Relaxed structures from a DFT study of these cases:
- Al on Ga's site with added F near the interface of amorphous SiO2 on amorphous InGaZnO4 (model 2)
- Al on Ga's site near the interface of amorphous SiO2 on amorphous InGaZnO4 (model 2)

They can include metastable forms and reference structures, such as a clean host or a free molecule. Learned potentials proposed many of the starting structures, and made any amorphous part.

A periodic cell (AlFGa19In20O150Si35Zn20, charge +1), relaxed in r2SCAN:
246
Lattice="11 0 0 0 11 0 0 0 26.7144" pbc="T T T"
O 7.025 1.467 0.129
In 8.474 5.842 0.132
O 3.555 9.026 0.135
Zn 9.05 1.166 0.22
O 7.307 3.964 0.518
Zn 10.755 3.513 0.614
O 6.69 6.9 0.661
O 6.778 9.49 0.845
Zn 5.892 0.18 0.875
O 9.776 10.522 0.938
Ga 2.571 10.494 1.075
Zn 2.671 7.53 1.212
O 9.777 7.734 1.203
Zn 2.378 2.535 1.709
O 3.941 6.209 1.695
O 4.25 0.061 1.758
O 9.582 2.402 1.83
O 1.476 9.153 1.799
O 1.043 4.057 2.035
O 1.636 0.824 2.144
In 8.522 9.198 2.123
O 9.066 5.336 2.177
Zn 10.593 0.693 2.414
Zn 10.683 6.555 2.428
In 5.747 6.587 2.513
In 7.909 3.47 2.575
O 3.538 3.29 2.983
O 1.504 6.825 2.977
In 2.845 5.213 3.197
O 7.472 7.687 3.243
O 6.649 1.968 3.328
Ga 4.594 10.31 3.428
O 9.008 10.733 3.499
O 6.684 4.978 3.576
Ga 1.659 8.583 3.614
O 3.562 8.809 3.744
In 0.012 3.576 3.763
O 6.37 10.188 3.795
Ga 8.399 6.064 3.942
Zn 4.88 2.398 3.994
Zn 1.935 0.796 4.194
Ga 7.465 0.621 4.292
O 0.201 1.616 4.296
O 4.476 6.263 4.426
O 10.103 6.699 4.426
O 3.857 0.632 4.483
O 9.131 3.997 4.475
O 0.933 9.968 4.624
Zn 6.961 8.637 4.997
Zn 10.142 0.057 5.146
O 1.574 4.585 5.096
Ga 5.755 5.13 5.358
Ga 3.805 7.756 5.383
O 7.301 6.614 5.513
O 8.605 1.208 5.645
O 4.62 3.59 5.596
O 1.874 7.759 5.601
O 5.185 8.832 6.041
Ga 2.826 3.588 6.14
In 0.365 6.274 6.056
O 8.266 9.485 6.18
O 6.114 0.967 6.352
O 2.455 1.765 6.409
In 9.067 3.091 6.418
In 4.229 0.175 6.541
O 7.105 4.242 6.533
Ga 1.115 9.429 6.467
O 0.033 10.923 6.946
Ga 8.022 5.801 6.957
O 3.811 6.573 7.003
O 9.741 5.23 7.092
O 5.182 6.021 7.128
Zn 7.759 0.247 7.263
Zn 6.155 2.689 7.321
O 2.737 9.847 7.254
O 10.846 8.266 7.448
Ga 0.93 1.423 7.467
O 10.877 2.915 7.494
Zn 5.849 7.838 7.6
Ga 9.023 8.722 7.629
O 2.823 4.082 7.916
O 8.048 2.166 8.128
O 7.992 7.169 8.233
O 1.065 6.072 8.254
Ga 2.91 5.87 8.501
O 4.34 0.641 8.66
Zn 10.969 4.475 8.656
O 8.308 9.947 8.847
Zn 3.332 2.468 8.857
O 5.477 3.046 9.06
O 5.37 8.762 9.141
O 1.655 1.424 9.18
Ga 0.623 7.809 9.236
In 3.494 9.73 9.215
F 6.836 5.185 9.49
O 2.541 7.762 9.574
Ga 8.505 2.652 9.816
Ga 8.592 6.159 9.822
O 4.11 5.735 9.902
Zn 9.754 10.519 10.044
O 9.34 4.404 10.074
O 10.15 7.168 10.123
O 0.459 9.571 10.064
O 9.861 1.466 10.239
Al 5.288 4.418 10.195
In 5.222 1.34 10.466
Ga 0.584 1.98 10.539
In 6.9 8.973 10.486
O 3.875 3.071 10.804
O 0.925 3.816 10.818
O 7.288 2.185 11.149
O 3.463 10.67 11.105
Ga 3.65 7.12 11.177
O 7.796 7.115 11.181
O 6.038 10.679 11.429
O 8.656 9.761 11.594
Ga 2.585 3.985 11.69
In 1.526 10.146 11.763
O 5.755 4.734 11.893
Zn 10.461 4.665 11.925
O 5.262 7.91 11.917
O 0.904 1.141 12.125
In 9.598 7.973 12.246
O 2.865 5.745 12.277
O 2.671 8.323 12.299
In 7.619 0.464 12.501
O 10.749 6.34 12.736
Zn 6.85 3.412 12.752
In 6.631 6.407 12.809
In 4.327 9.693 12.848
Zn 1.418 7.076 13.206
O 0.264 9.077 13.321
O 2.53 3.425 13.426
O 6.16 1.835 13.538
O 8.065 4.76 13.515
O 10.31 3.502 13.615
O 8.122 7.59 13.831
O 2.395 10.519 13.831
O 9.028 0.81 13.854
In 0.893 2.11 13.937
In 3.433 5.082 14.277
O 5.549 10.489 14.282
O 5.235 6.231 14.441
Si 1.095 9.866 14.514
Si 9.141 4.13 14.589
Si 5.573 1.012 14.822
O 0.141 0.085 15.041
O 2.127 6.517 15.083
Si 9.495 0.032 15.162
O 4.114 1.583 15.247
O 8.883 9.56 15.287
O 8.261 3.062 15.434
Si 8.13 8.144 15.355
O 3.983 8.254 15.615
O 9.818 5.065 15.744
Si 5.259 7.257 15.734
O 1.602 2.524 15.76
O 6.57 8.157 15.812
O 1.391 8.917 15.775
O 6.561 1.2 16.105
Si 2.482 7.773 16.071
Si 3.127 2.453 16.168
O 3.84 4.024 16.177
O 9.153 0.827 16.514
Si 7.957 1.909 16.527
O 8.883 7.307 16.492
O 5.051 6.258 16.988
Si 9.377 5.892 17.078
Si 4.621 4.775 17.457
O 2.524 7.518 17.646
O 3.151 1.98 17.692
O 5.9 3.921 17.856
O 8.188 5.146 17.883
O 7.982 2.498 18.024
O 10.542 6.19 18.157
O 0.736 0.806 18.415
Si 7.381 3.904 18.524
O 3.619 4.844 18.691
Si 2 1.796 18.809
Si 2.552 7.936 19.215
O 9.857 9.796 19.25
O 1.38 3.211 19.275
O 2.969 9.474 19.46
Si 10.842 0.072 19.57
Si 10.83 6.565 19.72
O 1.103 7.55 19.791
O 2.878 1.104 19.983
O 3.624 7.064 20.031
O 7.356 3.953 20.128
Si 3.772 5.474 20.188
O 9.913 1.156 20.36
O 9.652 7.441 20.422
O 0.093 5.164 20.509
Si 2.545 10.624 20.535
Si 9.268 9.008 20.591
O 0.947 10.529 20.638
Si 1.231 4.013 20.675
O 5.228 5.27 20.781
O 7.676 9.077 20.946
O 2.62 4.766 21.06
Si 6.479 4.476 21.391
Si 9.38 0.603 21.798
O 0.961 2.882 21.798
O 9.804 9.989 21.827
O 7.757 0.561 21.891
O 3.186 10.509 21.983
O 5.873 3.234 22.227
Si 7.226 10.033 22.21
O 7.325 5.473 22.304
O 5.637 9.885 22.317
O 10.034 1.509 22.961
Si 4.395 10.625 23.023
Si 0.455 2.263 23.192
O 4.893 1.108 23.411
O 9.628 4.992 23.415
O 8.818 7.415 23.351
Si 8.272 5.891 23.543
Si 5.33 2.64 23.608
O 7.842 9.749 23.693
O 1.394 1.22 24.029
O 3.977 3.377 24.181
O 0.466 3.467 24.257
O 0.957 5.992 24.265
Si 8.881 8.687 24.352
O 3.865 9.933 24.375
Si 10.787 4.892 24.509
O 6.493 2.854 24.732
O 3.233 7.345 24.771
O 10.33 9.183 24.791
O 7.609 5.668 24.969
Si 4.007 8.658 25.342
Si 2.08 6.367 25.365
O 5.593 8.335 25.377
Si 1.239 1.268 25.654
Si 3.5 3.531 25.715
O 8.18 8.232 25.774
O 2.776 4.962 25.913
O 10.271 4.918 26.07
O 10.828 1.827 26.229
O 1.563 10.799 26.249
O 2.423 2.358 26.259
Si 6.42 2.942 26.353
Si 6.733 8.254 26.485
O 1.331 7.156 26.563
O 4.808 3.199 26.663
In 0.034 9 26.711

A periodic cell (AlFGa19In20O150Si35Zn20, charge +1), relaxed in r2SCAN:
246
Lattice="11 0 0 0 11 0 0 0 26.7144" pbc="T T T"
In 0.023 8.994 0.003
O 6.97 1.428 0.1
In 8.407 5.801 0.07
Zn 8.987 1.097 0.164
O 3.534 9.038 0.154
O 7.239 3.945 0.498
Zn 10.656 3.466 0.584
O 6.74 6.935 0.751
O 6.793 9.494 0.907
O 9.741 10.486 0.911
Zn 5.877 0.182 0.977
Ga 2.545 10.502 1.068
Zn 2.693 7.55 1.245
O 9.787 7.717 1.223
Zn 2.261 2.602 1.63
O 9.489 2.336 1.749
O 4.01 6.248 1.704
O 4.207 0.055 1.802
O 1.441 9.171 1.805
O 0.919 4.12 1.982
O 1.572 0.859 2.064
O 9.064 5.305 2.068
Zn 10.804 6.428 2.226
In 8.55 9.146 2.173
Zn 10.544 0.699 2.354
In 7.888 3.453 2.527
In 5.765 6.699 2.602
O 3.453 3.305 2.89
O 1.536 6.817 2.943
O 6.572 1.98 3.222
In 2.92 5.256 3.219
O 7.522 7.662 3.459
Ga 4.537 10.302 3.486
O 8.995 10.741 3.46
Ga 1.605 8.577 3.626
O 6.774 5.091 3.662
O 3.508 8.8 3.732
In 0.083 3.623 3.809
Ga 8.539 5.984 3.802
O 6.339 10.204 3.767
Zn 4.798 2.402 3.909
Zn 1.9 0.752 4.057
Ga 7.438 0.652 4.189
O 0.229 1.657 4.27
O 9.134 4.032 4.354
O 4.468 6.34 4.436
O 10.141 6.686 4.366
O 3.783 0.678 4.486
O 0.895 10.015 4.595
Zn 10.116 0.138 5.105
O 1.589 4.642 5.068
Zn 6.874 8.711 5.108
Ga 5.743 5.177 5.327
O 4.536 3.728 5.381
O 8.565 1.306 5.487
Ga 3.727 7.795 5.462
O 1.781 7.832 5.57
O 5.026 9.099 5.985
Ga 2.832 3.644 6.074
In 0.282 6.333 6.084
O 6.647 6.789 6.127
O 8.263 9.554 6.185
O 6.075 1.073 6.333
In 8.995 3.19 6.326
In 4.253 0.174 6.533
O 7.004 4.253 6.494
Ga 1.096 9.52 6.466
O 2.561 1.899 6.638
O 10.998 0.021 6.892
O 9.52 5.297 6.982
O 3.944 6.815 7.065
Zn 7.769 0.325 7.173
O 10.945 3.084 7.215
Ga 7.745 5.82 7.262
O 2.666 10.007 7.321
Ga 0.862 1.525 7.429
Zn 6.167 2.698 7.42
Zn 5.569 7.805 7.505
O 10.847 8.372 7.489
Ga 9.013 8.82 7.657
O 3.019 4.348 7.842
O 8.179 2.118 7.981
O 1.03 6.026 8.114
O 4.394 3.826 8.19
Ga 2.9 6.253 8.436
O 8.265 7.252 8.39
Zn 10.777 4.534 8.508
O 4.492 0.681 8.718
Zn 3.262 2.239 8.84
F 6.505 5.538 8.947
O 8.28 10.028 8.874
O 5.388 8.723 9.117
O 1.512 1.549 9.176
In 3.569 9.763 9.219
Ga 0.588 7.987 9.258
O 6.266 3.034 9.404
O 2.455 7.881 9.474
Ga 8.256 2.689 9.751
O 9.207 4.433 9.832
Al 5.266 4.475 9.924
O 3.987 5.804 9.921
Ga 8.844 6.252 9.885
O 9.789 1.613 10.123
O 0.349 9.689 10.09
Zn 9.657 10.684 10.118
O 10.424 7.093 10.342
In 6.962 8.949 10.418
In 5.391 1.395 10.537
Ga 0.463 2.079 10.576
O 3.965 3.07 10.639
O 0.957 3.854 10.944
O 3.422 10.684 11.09
O 7.888 7.112 11.182
O 7.439 1.99 11.342
Ga 3.74 7.063 11.278
O 6.003 10.602 11.421
Ga 2.714 3.952 11.638
O 5.917 4.769 11.629
O 8.644 9.75 11.637
In 1.506 10.18 11.735
O 5.319 7.886 11.953
O 0.815 1.145 12.111
Zn 10.748 4.724 12.188
O 2.93 5.692 12.348
In 9.643 8.007 12.329
O 2.699 8.303 12.26
Zn 6.885 3.402 12.633
In 7.514 0.314 12.679
In 6.695 6.351 12.771
In 4.361 9.708 12.792
O 10.771 6.391 12.981
Zn 1.494 7.092 13.245
O 0.305 9.121 13.301
O 2.661 3.317 13.366
O 6.067 1.953 13.594
O 8.076 4.7 13.552
O 10.364 3.465 13.693
O 8.147 7.552 13.849
O 2.423 10.549 13.806
O 8.991 0.735 13.942
In 0.973 2.069 13.929
O 5.664 10.537 14.193
In 3.46 4.994 14.313
O 5.276 6.168 14.408
Si 1.138 9.878 14.505
Si 9.151 4.079 14.629
Si 5.577 1.04 14.837
O 0.176 0.073 15.077
O 2.182 6.46 15.115
Si 9.528 10.973 15.224
O 4.091 1.45 15.333
O 8.98 9.47 15.333
Si 8.154 8.091 15.376
O 8.311 2.999 15.49
O 4.026 8.218 15.572
O 1.644 2.562 15.747
Si 5.296 7.21 15.687
O 1.448 8.886 15.728
O 9.823 5.027 15.778
O 6.582 8.146 15.785
O 6.572 1.169 16.121
Si 2.535 7.746 16.061
Si 3.148 2.408 16.207
O 3.912 3.952 16.186
O 8.834 7.238 16.544
O 9.157 0.74 16.586
Si 7.978 1.844 16.564
O 5.09 6.217 16.951
Si 9.383 5.841 17.113
Si 4.659 4.749 17.459
O 2.575 7.542 17.643
O 3.134 1.962 17.735
O 5.917 3.895 17.913
O 8.23 5.07 17.941
O 7.976 2.423 18.065
O 10.554 6.178 18.175
O 0.722 0.8 18.429
Si 7.402 3.838 18.565
O 3.614 4.857 18.656
Si 1.977 1.792 18.842
Si 2.57 7.945 19.213
O 1.359 3.216 19.278
O 9.831 9.791 19.258
O 2.981 9.483 19.472
Si 10.823 0.059 19.576
Si 10.843 6.574 19.729
O 1.112 7.567 19.77
O 2.838 1.108 20.033
O 3.626 7.06 20.037
O 7.38 3.879 20.17
Si 3.781 5.468 20.161
O 9.902 1.151 20.364
O 9.666 7.444 20.442
O 0.117 5.187 20.537
Si 9.257 9.004 20.606
O 0.927 10.498 20.637
Si 2.524 10.613 20.555
Si 1.238 4.02 20.68
O 5.253 5.254 20.712
O 2.647 4.746 21.046
O 7.666 9.062 20.964
Si 6.47 4.456 21.381
Si 9.358 0.607 21.8
O 0.954 2.888 21.797
O 9.786 9.994 21.84
O 7.735 0.556 21.892
O 3.157 10.47 22.005
O 5.823 3.244 22.224
Si 7.212 10.027 22.22
O 7.306 5.475 22.278
O 5.623 9.876 22.32
O 10.004 1.529 22.955
Si 4.377 10.607 23.029
Si 0.431 2.27 23.183
O 4.854 1.102 23.394
O 9.606 5.007 23.41
O 8.783 7.421 23.351
Si 8.242 5.895 23.521
Si 5.285 2.633 23.596
O 7.824 9.756 23.71
O 1.365 1.211 24.005
O 3.93 3.368 24.168
O 0.448 3.474 24.247
O 0.939 6.001 24.293
Si 8.861 8.685 24.361
O 3.879 9.915 24.392
Si 10.766 4.898 24.502
O 6.45 2.843 24.718
O 3.216 7.34 24.811
O 10.316 9.163 24.793
O 7.54 5.665 24.929
Si 2.063 6.358 25.399
O 5.582 8.313 25.448
Si 4.001 8.651 25.373
Si 1.196 1.242 25.628
Si 3.458 3.511 25.702
O 8.166 8.222 25.787
O 2.759 4.948 25.93
O 10.226 4.908 26.053
O 10.773 1.788 26.182
O 2.361 2.353 26.232
O 1.545 10.78 26.223
Si 6.365 2.901 26.338
Si 6.74 8.27 26.537
O 4.756 3.151 26.648
O 1.322 7.127 26.616

A periodic cell (AlFGa19In20O150Si35Zn20, net moment 1 μB), relaxed in r2SCAN:
246
Lattice="11 0 0 0 11 0 0 0 26.7144" pbc="T T T"
O 6.976 1.425 0.133
In 8.386 5.746 0.052
In 10.992 9.031 0.069
O 3.528 9.057 0.148
Zn 9.023 1.15 0.215
O 7.247 3.921 0.511
Zn 10.729 3.506 0.595
O 6.708 6.882 0.718
O 6.81 9.463 0.894
Zn 5.894 0.144 0.972
O 9.736 10.547 1.002
Ga 2.55 10.516 1.109
Zn 2.665 7.564 1.235
O 9.741 7.821 1.31
Zn 2.362 2.537 1.696
O 3.956 6.231 1.666
O 4.237 0.035 1.808
O 9.543 2.396 1.769
O 1.437 9.176 1.812
O 1.025 4.06 1.996
O 9.078 5.312 2.063
O 1.637 0.842 2.171
Zn 10.706 6.541 2.336
In 8.483 9.221 2.272
Zn 10.576 0.725 2.436
In 7.893 3.414 2.566
In 5.724 6.638 2.565
O 3.537 3.306 2.946
O 1.487 6.823 2.925
In 2.834 5.225 3.156
O 6.617 1.98 3.377
O 7.471 7.617 3.438
Ga 4.571 10.23 3.474
O 6.754 5.047 3.61
Ga 1.609 8.576 3.634
O 8.948 10.812 3.555
O 3.516 8.733 3.686
O 6.381 10.157 3.735
In 0.064 3.593 3.773
Ga 8.495 5.962 3.809
Zn 4.813 2.359 3.99
O 0.152 1.621 4.24
Zn 1.925 0.823 4.282
Ga 7.358 0.636 4.443
O 9.146 4.039 4.376
O 4.439 6.231 4.387
O 10.072 6.702 4.407
O 3.876 0.592 4.511
O 0.896 9.997 4.629
O 1.546 4.622 5.046
Zn 10.101 0.059 5.149
Zn 6.898 8.646 5.108
Ga 5.735 5.126 5.301
Ga 3.707 7.683 5.42
O 1.782 7.764 5.539
O 4.576 3.613 5.572
O 8.656 1.301 5.672
O 5.017 8.989 5.91
Ga 2.767 3.591 6.089
In 0.231 6.314 6.122
O 6.645 6.725 6.109
O 8.33 9.516 6.09
O 6.205 0.904 6.204
O 2.34 1.782 6.235
In 9.038 3.25 6.395
O 7.054 4.216 6.353
In 4.333 0.016 6.534
Ga 1.088 9.454 6.481
O 10.999 10.968 6.928
O 3.974 6.634 6.991
Zn 6.138 2.652 7.148
O 9.535 5.305 7.1
Zn 7.891 0.362 7.32
Ga 7.733 5.796 7.309
O 2.693 9.873 7.271
Ga 0.895 1.492 7.4
O 10.859 3.002 7.432
Zn 5.544 7.738 7.463
O 10.862 8.295 7.453
Ga 9.031 8.802 7.604
O 2.751 4.061 7.859
O 7.985 2.28 8.083
O 1.047 6.045 8.164
Ga 2.952 5.906 8.313
O 8.171 7.383 8.413
O 4.412 0.643 8.618
Zn 10.984 4.467 8.727
Zn 3.409 2.481 8.836
O 5.298 3.166 8.767
O 8.402 10.12 8.773
O 5.455 8.883 8.913
O 7.114 5.238 9.004
O 1.7 1.476 9.069
Ga 0.636 7.764 9.244
In 3.513 9.685 9.19
O 2.578 7.676 9.479
Al 5.618 4.62 9.69
O 4.194 5.654 9.715
Ga 8.52 2.604 9.813
Ga 8.653 6.099 9.872
O 0.569 9.537 10.034
Zn 9.855 10.482 10.037
O 9.414 4.307 10.143
O 9.935 1.448 10.155
O 10.301 6.991 10.236
In 6.972 8.805 10.335
Ga 0.659 1.962 10.499
In 5.165 1.133 10.615
O 3.799 2.732 10.788
O 0.999 3.789 10.784
O 7.211 1.89 10.897
Ga 3.662 7.004 11.018
O 3.554 10.568 11.079
F 6.132 4.543 11.33
O 7.869 6.995 11.297
O 5.324 7.714 11.529
O 8.744 9.642 11.489
O 6.083 10.407 11.476
Ga 2.689 3.886 11.647
In 1.623 10.085 11.783
Zn 10.521 4.647 11.925
O 0.973 1.088 12.07
O 2.965 5.662 12.147
O 2.732 8.23 12.194
In 7.681 0.384 12.341
In 9.613 7.878 12.341
In 4.497 9.358 12.844
O 10.819 6.272 12.868
In 6.577 6.466 12.93
Zn 1.502 7.056 13.187
O 0.296 9.015 13.309
O 6.142 1.712 13.402
O 2.549 3.444 13.411
Zn 6.7 3.503 13.423
O 8.229 4.805 13.41
O 10.392 3.452 13.631
O 8.991 0.751 13.781
O 2.44 10.385 13.824
In 0.986 2.084 13.887
O 5.55 4.925 13.88
O 8.087 7.678 13.945
O 5.108 7.568 14.128
In 3.573 5.13 14.214
O 5.494 10.409 14.308
Si 9.229 4.163 14.535
Si 1.103 9.822 14.507
Si 5.559 0.941 14.741
O 0.173 0.102 14.94
O 2.383 6.684 15.039
Si 9.533 0.068 15.107
O 4.15 1.603 15.203
O 8.178 3.137 15.299
O 8.992 9.597 15.405
Si 8.157 8.225 15.473
O 1.621 2.45 15.749
Si 5.233 7.754 15.726
O 9.875 5.015 15.778
O 1.307 8.915 15.821
O 6.597 1.189 15.986
Si 3.153 2.454 16.134
O 3.787 4.03 16.144
O 6.669 8.36 16.123
O 3.938 8.627 16.148
Si 2.491 7.872 16.175
O 9.226 0.976 16.4
Si 7.951 1.96 16.408
O 5.012 6.297 16.496
O 8.963 7.298 16.506
Si 9.454 5.891 17.088
Si 4.652 4.914 17.248
O 3.19 1.956 17.663
O 5.952 4.108 17.692
O 2.326 7.437 17.714
O 7.929 2.534 17.911
O 8.287 5.166 17.941
O 10.614 6.2 18.178
O 0.755 0.785 18.408
Si 7.374 3.945 18.445
O 3.73 5.035 18.55
Si 2.032 1.78 18.765
O 1.402 3.199 19.22
Si 2.491 7.94 19.244
O 9.895 9.771 19.263
O 2.892 9.492 19.427
Si 10.852 0.074 19.566
Si 10.84 6.551 19.752
O 1.092 7.551 19.938
O 2.899 1.107 19.966
O 3.633 7.131 20.034
O 7.281 3.894 20.053
Si 3.821 5.538 20.09
O 9.881 1.143 20.329
O 9.634 7.416 20.434
O 0.11 5.133 20.518
Si 2.538 10.639 20.526
Si 1.277 4.003 20.619
Si 9.283 8.993 20.6
O 5.252 5.325 20.741
O 0.941 10.597 20.682
O 2.677 4.766 20.924
O 7.69 9.079 20.957
Si 6.473 4.477 21.332
Si 9.394 0.602 21.789
O 1.043 2.88 21.768
O 9.811 9.985 21.836
O 7.775 0.557 21.933
O 3.201 10.472 21.962
O 5.849 3.278 22.222
O 7.38 5.46 22.208
Si 7.247 10.024 22.232
O 5.657 9.885 22.332
O 10.072 1.534 22.916
Si 4.398 10.619 23.011
Si 0.5 2.273 23.156
O 4.855 1.125 23.356
O 9.637 4.973 23.386
O 8.834 7.391 23.358
Si 8.275 5.864 23.488
Si 5.298 2.65 23.584
O 7.845 9.715 23.718
O 1.404 1.216 24.017
O 3.949 3.386 24.169
O 0.507 3.484 24.215
O 0.943 6.018 24.278
Si 8.88 8.65 24.377
O 3.891 9.934 24.376
Si 10.793 4.891 24.484
O 6.454 2.814 24.726
O 3.215 7.364 24.806
O 10.31 9.169 24.845
O 7.552 5.61 24.883
Si 2.057 6.386 25.392
O 5.585 8.329 25.446
Si 4.003 8.673 25.37
Si 1.212 1.267 25.641
Si 3.463 3.533 25.702
O 8.17 8.147 25.782
O 2.755 4.969 25.913
O 10.238 4.901 26.032
O 10.787 1.827 26.176
O 2.381 2.369 26.244
Si 6.365 2.887 26.347
O 1.539 10.815 26.269
Si 6.746 8.235 26.534
O 1.301 7.154 26.598
O 4.762 3.174 26.651

A periodic cell (AlFGa19In20O150Si35Zn20, charge -1), relaxed in r2SCAN:
246
Lattice="11 0 0 0 11 0 0 0 26.7144" pbc="T T T"
O 6.979 1.42 0.132
In 8.396 5.756 0.073
O 3.514 9.035 0.146
In 10.989 9.012 0.061
Zn 9.027 1.131 0.224
O 7.248 3.92 0.514
Zn 10.72 3.492 0.602
O 6.703 6.884 0.718
O 6.805 9.467 0.892
Zn 5.912 0.164 1.028
O 9.743 10.521 0.984
Ga 2.539 10.497 1.111
Zn 2.656 7.541 1.238
O 9.726 7.785 1.282
Zn 2.349 2.51 1.717
O 3.955 6.213 1.661
O 4.228 0.016 1.805
O 9.536 2.376 1.772
O 1.428 9.152 1.809
O 1.019 4.034 1.997
O 9.081 5.292 2.067
O 1.621 0.817 2.164
Zn 10.697 6.535 2.35
In 8.485 9.205 2.265
Zn 10.557 0.695 2.459
In 7.886 3.397 2.573
In 5.718 6.627 2.569
O 3.56 3.298 2.911
O 1.488 6.803 2.913
In 2.836 5.205 3.161
O 6.599 1.949 3.345
O 7.472 7.601 3.425
Ga 4.561 10.217 3.474
O 8.941 10.793 3.535
O 6.748 5.03 3.603
Ga 1.612 8.552 3.64
O 3.518 8.715 3.682
O 6.372 10.153 3.728
In 0.053 3.575 3.778
Ga 8.49 5.942 3.817
Zn 4.805 2.346 3.997
O 0.158 1.606 4.248
Zn 1.911 0.793 4.299
Ga 7.36 0.63 4.444
O 9.136 4.029 4.378
O 4.435 6.218 4.383
O 10.072 6.691 4.397
O 3.858 0.58 4.506
O 0.903 9.976 4.627
O 1.539 4.604 5.032
Zn 6.911 8.639 5.097
Zn 10.077 0.041 5.174
Ga 5.727 5.103 5.299
Ga 3.71 7.667 5.43
O 4.548 3.612 5.548
O 1.784 7.733 5.526
O 8.644 1.317 5.649
O 5.033 8.965 5.902
Ga 2.751 3.59 6.096
In 0.225 6.307 6.131
O 6.652 6.708 6.077
O 8.364 9.499 6.052
O 6.198 0.893 6.211
O 2.356 1.773 6.283
O 7.038 4.191 6.348
In 9.048 3.232 6.414
Ga 1.082 9.446 6.478
In 4.341 10.982 6.517
O 0.02 10.962 6.948
O 3.987 6.625 6.997
O 9.535 5.294 7.068
Zn 6.159 2.637 7.206
O 2.704 9.816 7.247
Zn 7.904 0.382 7.317
Ga 7.741 5.784 7.278
Ga 0.903 1.482 7.445
O 10.863 8.285 7.441
O 10.88 3.001 7.458
Zn 5.573 7.718 7.46
Ga 9.028 8.797 7.59
O 2.744 4.077 7.854
O 8.033 2.28 8.096
O 1.044 6.046 8.169
Ga 2.958 5.904 8.323
O 8.158 7.376 8.381
O 4.381 0.578 8.575
Zn 3.401 2.446 8.748
O 8.424 10.129 8.742
O 5.269 3.081 8.837
Zn 0.039 4.447 8.773
O 5.451 8.828 8.936
O 7.124 5.215 8.958
O 1.71 1.491 9.129
Ga 0.636 7.753 9.245
In 3.501 9.632 9.179
O 2.585 7.639 9.489
Al 5.631 4.58 9.641
O 4.223 5.632 9.714
Ga 8.518 2.602 9.827
Ga 8.65 6.09 9.852
O 0.598 9.532 10.042
Zn 9.864 10.456 10.026
O 9.916 1.432 10.215
O 9.423 4.301 10.159
O 10.28 7.001 10.203
In 6.96 8.748 10.37
In 5.157 1.074 10.498
Ga 0.634 1.96 10.541
O 1.021 3.782 10.796
O 7.172 1.886 10.882
Ga 3.699 6.98 11.026
O 3.554 10.579 11.038
O 4.114 2.829 11.224
F 6.292 4.557 11.247
O 7.874 6.965 11.292
O 8.741 9.629 11.461
O 6.078 10.377 11.46
O 5.352 7.666 11.575
Ga 2.669 3.882 11.713
In 1.648 10.111 11.8
Zn 10.441 4.66 11.981
O 1.004 1.119 12.113
O 2.945 5.679 12.143
O 2.778 8.253 12.186
In 7.672 0.39 12.313
In 9.598 7.875 12.348
Zn 5.536 3.219 12.675
O 10.861 6.309 12.821
In 4.549 9.321 12.837
In 6.663 6.329 12.996
Zn 1.514 7.106 13.152
O 0.312 9.022 13.328
O 6.087 1.567 13.376
O 2.438 3.538 13.494
O 8.334 5.076 13.482
O 10.275 3.429 13.613
O 5.43 4.772 13.711
O 8.971 0.649 13.777
O 2.453 10.389 13.833
In 0.9 2.137 13.932
O 8.049 7.825 13.916
In 3.54 5.22 14.249
O 5.128 7.431 14.168
O 5.451 10.311 14.39
Si 9.131 4.186 14.542
Si 1.113 9.846 14.519
Si 5.542 0.866 14.754
O 0.165 0.114 14.948
Si 9.526 0.055 15.133
O 2.339 6.728 15.059
O 4.149 1.589 15.195
O 8.091 3.167 15.286
Si 8.162 8.235 15.479
O 9.018 9.596 15.547
O 1.607 2.398 15.789
O 9.892 4.905 15.833
Si 5.251 7.71 15.75
O 1.331 8.976 15.861
O 6.595 1.133 15.978
Si 3.148 2.435 16.126
O 3.769 4.016 16.15
Si 2.49 7.903 16.196
O 6.679 8.322 16.159
O 3.963 8.597 16.168
O 9.228 1.036 16.37
Si 7.918 1.981 16.365
O 8.962 7.22 16.432
O 5.015 6.255 16.525
Si 9.445 5.838 17.079
Si 4.625 4.879 17.27
O 3.208 1.944 17.664
O 2.32 7.45 17.731
O 5.91 4.082 17.76
O 7.893 2.519 17.892
O 8.26 5.16 17.956
O 10.589 6.193 18.182
O 0.76 0.768 18.407
Si 7.361 3.923 18.452
O 3.681 5.025 18.558
Si 2.038 1.768 18.753
O 1.401 3.183 19.217
Si 2.483 7.927 19.264
O 9.899 9.756 19.264
O 2.891 9.476 19.459
Si 10.852 0.065 19.562
Si 10.826 6.535 19.751
O 2.897 1.099 19.964
O 1.081 7.533 19.95
O 7.297 3.87 20.068
Si 3.805 5.515 20.097
O 3.621 7.111 20.057
O 9.874 1.131 20.321
O 9.626 7.404 20.442
O 0.101 5.115 20.515
Si 2.533 10.639 20.537
Si 1.267 3.984 20.617
Si 9.278 8.982 20.597
O 5.244 5.288 20.728
O 0.935 10.596 20.689
O 2.665 4.744 20.941
O 7.683 9.071 20.95
Si 6.469 4.452 21.332
Si 9.385 0.592 21.78
O 1.028 2.857 21.762
O 9.801 9.976 21.833
O 7.764 0.549 21.918
O 3.194 10.487 21.974
O 5.842 3.253 22.221
O 7.355 5.441 22.226
Si 7.239 10.017 22.223
O 5.648 9.875 22.325
O 10.058 1.521 22.912
Si 4.396 10.609 23.019
Si 0.487 2.257 23.153
O 4.869 1.106 23.38
O 9.627 4.973 23.386
O 8.806 7.386 23.35
Si 8.261 5.855 23.497
Si 5.303 2.637 23.593
O 7.841 9.716 23.709
O 1.393 1.202 24.013
O 3.95 3.37 24.17
O 0.493 3.472 24.205
O 0.942 6 24.272
Si 8.869 8.644 24.372
O 3.881 9.913 24.374
Si 10.785 4.88 24.484
O 6.462 2.814 24.728
O 3.215 7.344 24.799
O 10.309 9.143 24.83
O 7.557 5.609 24.901
Si 2.055 6.368 25.387
O 5.579 8.321 25.445
Si 3.995 8.655 25.372
Si 1.21 1.252 25.641
Si 3.462 3.515 25.705
O 8.158 8.157 25.776
O 2.753 4.952 25.907
O 10.235 4.886 26.031
O 10.786 1.817 26.172
O 2.381 2.351 26.236
O 1.538 10.798 26.259
Si 6.371 2.884 26.351
Si 6.738 8.238 26.537
O 4.766 3.161 26.647
O 1.298 7.138 26.588
